Relaxed structures: P63/mmc BaAgSb(0001) on P3221 SiO2(10-10)

4 cells of BaAgSb(0001) on 3 of SiO2(10-10), with [2-1-10] along [1-210]; the film is strained by +0.6% and −3.8% in the plane and +1.6% along its normal. The learned potential PET-MAD placed the film on the substrate, for up to three pairs of terminations. DFT then relaxed up to 6 Å on each side of the interface, with the rest of the substrate held and the rest of the film rigid, and the same atoms of each slab alone.

The interface (20 Ag, 20 Ba, 90 O, 20 Sb and 45 Si atoms), relaxed in r2SCAN+rVV10:
195
Lattice="4.874 0 0 0 16.1483 0 0 0 60.48" pbc="T T F"
O 4.473 4.505 7.142
O 4.473 9.888 7.142
O 4.473 15.271 7.142
Si 4.843 3.753 8.394
Si 4.843 9.136 8.394
Si 4.843 14.519 8.394
O 4.135 2.419 8.935
O 4.135 7.802 8.935
O 4.135 13.184 8.935
O 1.075 4.196 9.489
O 1.075 9.578 9.489
O 1.075 14.961 9.489
O 2.128 1.178 10.08
O 2.128 6.56 10.08
O 2.128 11.943 10.08
Si 3.595 1.794 10.325
Si 3.595 7.177 10.325
Si 3.595 12.559 10.325
Si 1.16 5.38 10.601
Si 1.16 10.763 10.601
Si 1.16 16.146 10.601
O 4.555 0.599 10.832
O 4.555 5.982 10.832
O 4.555 11.364 10.832
O 3.562 2.972 11.428
O 3.562 8.355 11.428
O 3.562 13.738 11.428
O 1.696 4.76 11.985
O 1.696 10.143 11.985
O 1.696 15.526 11.985
Si 2.619 3.579 12.588
Si 2.619 8.961 12.588
Si 2.619 14.344 12.588
O 1.676 2.396 13.152
O 1.676 7.778 13.152
O 1.676 13.161 13.152
O 3.544 4.193 13.753
O 3.544 9.575 13.753
O 3.544 14.958 13.753
O 4.529 1.19 14.321
O 4.529 6.573 14.321
O 4.529 11.956 14.321
Si 1.132 1.794 14.547
Si 1.132 7.177 14.547
Si 1.132 12.56 14.547
Si 3.569 0 14.847
Si 3.569 5.383 14.847
Si 3.569 10.765 14.847
O 2.092 0.604 15.073
O 2.092 5.987 15.073
O 2.092 11.37 15.073
O 1.107 2.984 15.641
O 1.107 8.367 15.641
O 1.107 13.75 15.641
O 4.112 4.779 16.239
O 4.112 10.161 16.239
O 4.112 15.544 16.239
Si 0.173 3.588 16.807
Si 0.173 8.971 16.807
Si 0.173 14.354 16.807
O 4.112 2.398 17.376
O 4.112 7.781 17.376
O 4.112 13.164 17.376
O 1.107 4.193 17.974
O 1.107 9.575 17.974
O 1.107 14.958 17.974
O 2.092 1.19 18.542
O 2.092 6.573 18.542
O 2.092 11.956 18.542
Si 3.569 1.794 18.768
Si 3.569 7.177 18.768
Si 3.569 12.56 18.768
Si 1.132 0 19.068
Si 1.132 5.383 19.068
Si 1.132 10.765 19.068
O 4.529 0.604 19.294
O 4.529 5.987 19.294
O 4.529 11.37 19.294
O 3.544 2.984 19.862
O 3.544 8.367 19.862
O 3.544 13.75 19.862
O 1.675 4.779 20.46
O 1.675 10.161 20.46
O 1.675 15.544 20.46
Si 2.61 3.588 21.028
Si 2.61 8.971 21.028
Si 2.61 14.354 21.028
O 1.675 2.398 21.597
O 1.675 7.781 21.597
O 1.675 13.164 21.597
O 3.544 4.193 22.195
O 3.544 9.575 22.195
O 3.544 14.958 22.195
O 4.529 1.19 22.763
O 4.529 6.573 22.763
O 4.529 11.956 22.763
Si 1.132 1.794 22.989
Si 1.132 7.177 22.989
Si 1.132 12.56 22.989
Si 3.563 5.367 23.297
Si 3.573 10.772 23.275
Si 3.568 16.115 23.304
O 2.105 0.618 23.524
O 2.087 5.976 23.513
O 2.099 11.382 23.517
O 1.118 8.375 24.043
O 1.162 2.985 24.124
O 1.141 13.801 24.06
O 4.221 10.263 24.631
O 3.996 4.587 24.658
O 3.99 15.366 24.684
Si 0.317 9.121 25.222
Si 0.32 3.721 25.311
Si 0.355 14.485 25.299
O 4.16 8.104 25.915
O 4.702 2.233 26.118
O 1.462 9.847 26.081
O 1.166 15.704 26.055
O 0.97 4.604 26.441
O 0.091 13.32 26.369
Si 0.862 0.938 26.795
O 1.895 6.934 26.838
O 2.257 1.626 27.095
O 3.599 11.282 27.111
Si 3.305 7.629 27.209
Si 2.296 10.36 27.362
Si 3.696 2.126 27.627
Si 0.998 5.784 27.725
Si 4.742 12.298 27.658
O 4.31 6.556 27.922
O 4.651 0.818 27.996
O 2.888 8.999 28.067
O 1.238 11.413 28.061
O 3.748 3.408 28.459
O 4.422 13.126 28.963
Ba 3.179 5.145 30.143
Ba 2.134 13.287 30.127
Ag 2.751 8.042 32.491
Ag 2.545 16.109 32.505
Ag 0.089 12.053 32.639
Ag 0.3 3.966 32.687
Sb 0.323 6.747 32.654
Sb 2.549 10.777 32.672
Sb 0.1 14.831 32.658
Sb 2.711 2.681 32.762
Ba 0.221 1.343 34.946
Ba 2.701 5.428 34.936
Ba 0.178 9.427 34.91
Ba 2.581 13.493 34.926
Sb 2.639 0.017 37.385
Ag 2.64 2.739 37.383
Sb 0.202 4.054 37.385
Ag 0.203 6.776 37.383
Sb 2.639 8.091 37.385
Ag 2.64 10.813 37.383
Sb 0.202 12.128 37.385
Ag 0.203 14.85 37.383
Ba 0.202 1.363 39.722
Ba 2.639 5.4 39.722
Ba 0.202 9.437 39.722
Ba 2.639 13.474 39.722
Sb 2.637 2.712 42.062
Ag 0.199 4.026 42.06
Sb 0.2 6.749 42.062
Ag 2.636 8.063 42.06
Sb 2.637 10.786 42.062
Ag 0.199 12.101 42.06
Sb 0.2 14.823 42.062
Ag 2.636 16.138 42.06
Ba 0.2 1.366 44.403
Ba 2.637 5.403 44.403
Ba 0.2 9.44 44.403
Ba 2.637 13.477 44.403
Sb 2.639 0.017 46.744
Ag 2.64 2.739 46.742
Sb 0.202 4.054 46.744
Ag 0.203 6.776 46.742
Sb 2.639 8.091 46.744
Ag 2.64 10.813 46.742
Sb 0.202 12.128 46.744
Ag 0.203 14.85 46.742
Ba 0.2 1.405 49.071
Ba 2.638 5.348 49.106
Ba 0.2 9.479 49.071
Ba 2.638 13.422 49.106
Sb 0.204 6.742 51.231
Sb 0.204 14.816 51.231
Ag 2.641 8.023 51.29
Ag 2.641 16.097 51.29
Ag 0.2 4.075 51.557
Ag 0.2 12.149 51.557
Sb 2.638 2.725 51.654
Sb 2.638 10.799 51.654
Ba 0.2 1.174 53.402
Ba 0.2 9.248 53.402

The strained slab of P63/mmc BaAgSb(0001) alone (20 Ag, 20 Ba and 20 Sb atoms), relaxed in r2SCAN+rVV10:
60
Lattice="4.874 0 0 0 16.1483 0 0 0 35.84" pbc="T T F"
Ba 2.624 5.214 6.58
Ba 2.616 13.284 6.582
Sb 0.188 6.767 8.33
Sb 0.18 14.837 8.332
Ag 2.616 0.041 8.432
Ag 2.624 8.115 8.428
Ag 0.186 3.993 8.699
Ag 0.186 12.064 8.7
Sb 2.623 2.71 8.754
Sb 2.623 10.782 8.751
Ba 0.181 1.318 10.879
Ba 2.614 5.447 10.91
Ba 0.182 9.389 10.878
Ba 2.618 13.52 10.91
Sb 2.618 0.021 13.242
Ag 2.62 2.743 13.241
Sb 0.181 4.058 13.242
Ag 0.183 6.78 13.241
Sb 2.618 8.095 13.242
Ag 2.62 10.817 13.241
Sb 0.181 12.132 13.242
Ag 0.183 14.854 13.241
Ba 0.181 1.367 15.579
Ba 2.618 5.404 15.579
Ba 0.181 9.441 15.579
Ba 2.618 13.478 15.579
Sb 2.617 2.716 17.92
Ag 0.178 4.03 17.917
Sb 0.18 6.753 17.92
Ag 2.615 8.068 17.917
Sb 2.617 10.79 17.92
Ag 0.178 12.105 17.917
Sb 0.18 14.827 17.92
Ag 2.615 16.142 17.917
Ba 0.18 1.37 20.26
Ba 2.617 5.407 20.26
Ba 0.18 9.444 20.26
Ba 2.617 13.481 20.26
Sb 2.618 0.021 22.601
Ag 2.62 2.743 22.599
Sb 0.181 4.058 22.601
Ag 0.183 6.78 22.599
Sb 2.618 8.095 22.601
Ag 2.62 10.817 22.599
Sb 0.181 12.132 22.601
Ag 0.183 14.854 22.599
Ba 0.179 1.409 24.928
Ba 0.179 9.483 24.928
Ba 2.617 5.352 24.963
Ba 2.617 13.426 24.963
Sb 0.183 6.746 27.088
Ag 2.62 8.027 27.147
Sb 0.183 14.82 27.088
Ag 2.62 16.101 27.147
Ag 0.179 4.079 27.414
Ag 0.179 12.153 27.414
Sb 2.617 2.729 27.511
Sb 2.617 10.803 27.511
Ba 0.179 1.178 29.26
Ba 0.179 9.252 29.26

The interface (20 Ag, 20 Ba, 90 O, 20 Sb and 45 Si atoms), relaxed in r2SCAN+rVV10:
195
Lattice="4.874 0 0 0 16.1483 0 0 0 57.6" pbc="T T F"
O 0.984 3.945 6.629
O 0.984 9.328 6.629
O 0.984 14.711 6.629
O 2.753 0.761 6.868
O 2.753 6.143 6.868
O 2.753 11.526 6.868
Si 1.468 5.165 7.419
Si 1.468 10.547 7.419
Si 1.468 15.93 7.419
Si 3.839 1.584 7.636
Si 3.839 6.967 7.636
Si 3.839 12.349 7.636
O 0.406 1.032 7.725
O 0.406 6.415 7.725
O 0.406 11.797 7.725
O 3.558 2.802 8.581
O 3.558 8.185 8.581
O 3.558 13.568 8.581
O 1.97 4.863 8.983
O 1.97 10.246 8.983
O 1.97 15.629 8.983
Si 2.636 3.586 9.678
Si 2.636 8.969 9.678
Si 2.636 14.352 9.678
O 1.626 2.469 10.253
O 1.626 7.852 10.253
O 1.626 13.235 10.253
O 3.572 4.16 10.865
O 3.572 9.543 10.865
O 3.572 14.926 10.865
O 4.532 1.18 11.388
O 4.532 6.563 11.388
O 4.532 11.946 11.388
Si 1.129 1.802 11.633
Si 1.129 7.185 11.633
Si 1.129 12.568 11.633
Si 3.569 0 11.933
Si 3.569 5.383 11.933
Si 3.569 10.765 11.933
O 2.092 0.604 12.159
O 2.092 5.987 12.159
O 2.092 11.37 12.159
O 1.107 2.984 12.728
O 1.107 8.367 12.728
O 1.107 13.75 12.728
O 4.112 4.779 13.326
O 4.112 10.161 13.326
O 4.112 15.544 13.326
Si 0.173 3.588 13.894
Si 0.173 8.971 13.894
Si 0.173 14.354 13.894
O 4.112 2.398 14.462
O 4.112 7.781 14.462
O 4.112 13.164 14.462
O 1.107 4.193 15.06
O 1.107 9.575 15.06
O 1.107 14.958 15.06
O 2.092 1.19 15.629
O 2.092 6.573 15.629
O 2.092 11.956 15.629
Si 3.569 1.794 15.854
Si 3.569 7.177 15.854
Si 3.569 12.56 15.854
Si 1.132 0 16.154
Si 1.132 5.383 16.154
Si 1.132 10.765 16.154
O 4.529 0.604 16.38
O 4.529 5.987 16.38
O 4.529 11.37 16.38
O 3.544 2.984 16.949
O 3.544 8.367 16.949
O 3.544 13.75 16.949
O 1.675 4.779 17.547
O 1.675 10.161 17.547
O 1.675 15.544 17.547
Si 2.61 3.588 18.115
Si 2.61 8.971 18.115
Si 2.61 14.354 18.115
O 1.675 2.398 18.683
O 1.675 7.781 18.683
O 1.675 13.164 18.683
O 3.544 4.193 19.281
O 3.544 9.575 19.281
O 3.544 14.958 19.281
O 4.529 1.19 19.849
O 4.529 6.573 19.849
O 4.529 11.956 19.849
Si 1.132 1.794 20.075
Si 1.132 7.177 20.075
Si 1.132 12.56 20.075
Si 3.569 0 20.375
Si 3.569 5.383 20.375
Si 3.569 10.765 20.375
O 2.092 0.604 20.601
O 2.092 5.987 20.601
O 2.092 11.37 20.601
O 1.107 2.984 21.17
O 1.107 8.367 21.17
O 1.107 13.75 21.17
O 4.158 4.812 21.766
O 4.063 10.133 21.756
O 4.084 15.509 21.773
Si 0.262 14.419 22.34
Si 0.278 3.694 22.37
Si 0.224 9.04 22.354
O 4.254 7.784 22.965
O 4.205 2.594 23.099
O 4.4 13.229 23.152
O 1.302 15.173 23.302
O 1.063 9.845 23.449
O 1.295 4.332 23.453
O 2.149 12.052 23.657
O 2.213 1.274 24.233
Si 3.507 12.601 24.311
Si 3.678 1.915 24.447
O 2.319 6.612 24.351
Si 3.816 7.207 24.403
Si 1.244 0.029 24.548
Si 1.157 11.107 24.576
Si 1.345 5.37 24.713
O 4.626 0.629 24.791
O 4.257 11.095 24.779
O 4.749 5.999 24.923
O 3.948 8.45 25.434
O 3.337 13.585 25.568
O 1.941 10.166 25.683
O 3.715 2.876 25.751
O 1.039 12.492 25.809
Si 3.529 9.917 25.902
O 1.49 15.317 25.901
O 1.787 4.604 26.063
Si 1.901 13.756 26.455
Si 2.511 3.357 26.845
O 1.68 2.046 27.151
O 3.913 10.306 27.36
Ba 4.475 0.566 27.539
Ba 1.352 10.961 28.194
Ag 1.971 14.127 28.954
Sb 3.515 4.246 29.212
Ag 1.077 5.614 29.555
Ag 3.779 9.642 30.243
Ag 3.839 1.746 30.379
Sb 1.338 8.24 30.397
Sb 3.871 12.477 30.383
Sb 1.455 0.304 30.479
Ba 1.359 3.127 32.326
Ba 3.773 6.98 32.396
Ba 1.386 11.123 32.463
Ba 3.836 15.074 32.499
Ag 1.377 0.356 34.829
Sb 3.813 1.671 34.83
Ag 3.814 4.393 34.829
Sb 1.376 5.708 34.83
Ag 1.377 8.43 34.829
Sb 3.813 9.745 34.83
Ag 3.814 12.467 34.829
Sb 1.376 13.782 34.83
Ba 1.376 3.017 37.167
Ba 3.813 7.054 37.167
Ba 1.376 11.091 37.167
Ba 3.813 15.128 37.167
Sb 1.375 0.329 39.508
Ag 3.81 1.643 39.506
Sb 3.812 4.366 39.508
Ag 1.373 5.681 39.506
Sb 1.375 8.403 39.508
Ag 3.81 9.717 39.506
Sb 3.812 12.44 39.508
Ag 1.373 13.755 39.506
Ba 1.374 3.02 41.849
Ba 3.811 7.057 41.849
Ba 1.374 11.094 41.849
Ba 3.811 15.131 41.849
Ag 1.377 0.356 44.188
Sb 3.813 1.671 44.19
Ag 3.814 4.393 44.188
Sb 1.376 5.708 44.19
Ag 1.377 8.43 44.188
Sb 3.813 9.745 44.19
Ag 3.814 12.467 44.188
Sb 1.376 13.782 44.19
Ba 3.811 7.096 46.516
Ba 3.811 15.17 46.516
Ba 1.375 2.965 46.552
Ba 1.375 11.039 46.552
Sb 3.815 4.359 48.677
Ag 1.378 5.64 48.736
Sb 3.815 12.433 48.677
Ag 1.378 13.714 48.736
Ag 3.811 1.692 49.003
Ag 3.811 9.766 49.003
Sb 1.375 0.342 49.099
Sb 1.375 8.416 49.099
Ba 3.811 6.865 50.848
Ba 3.811 14.94 50.848
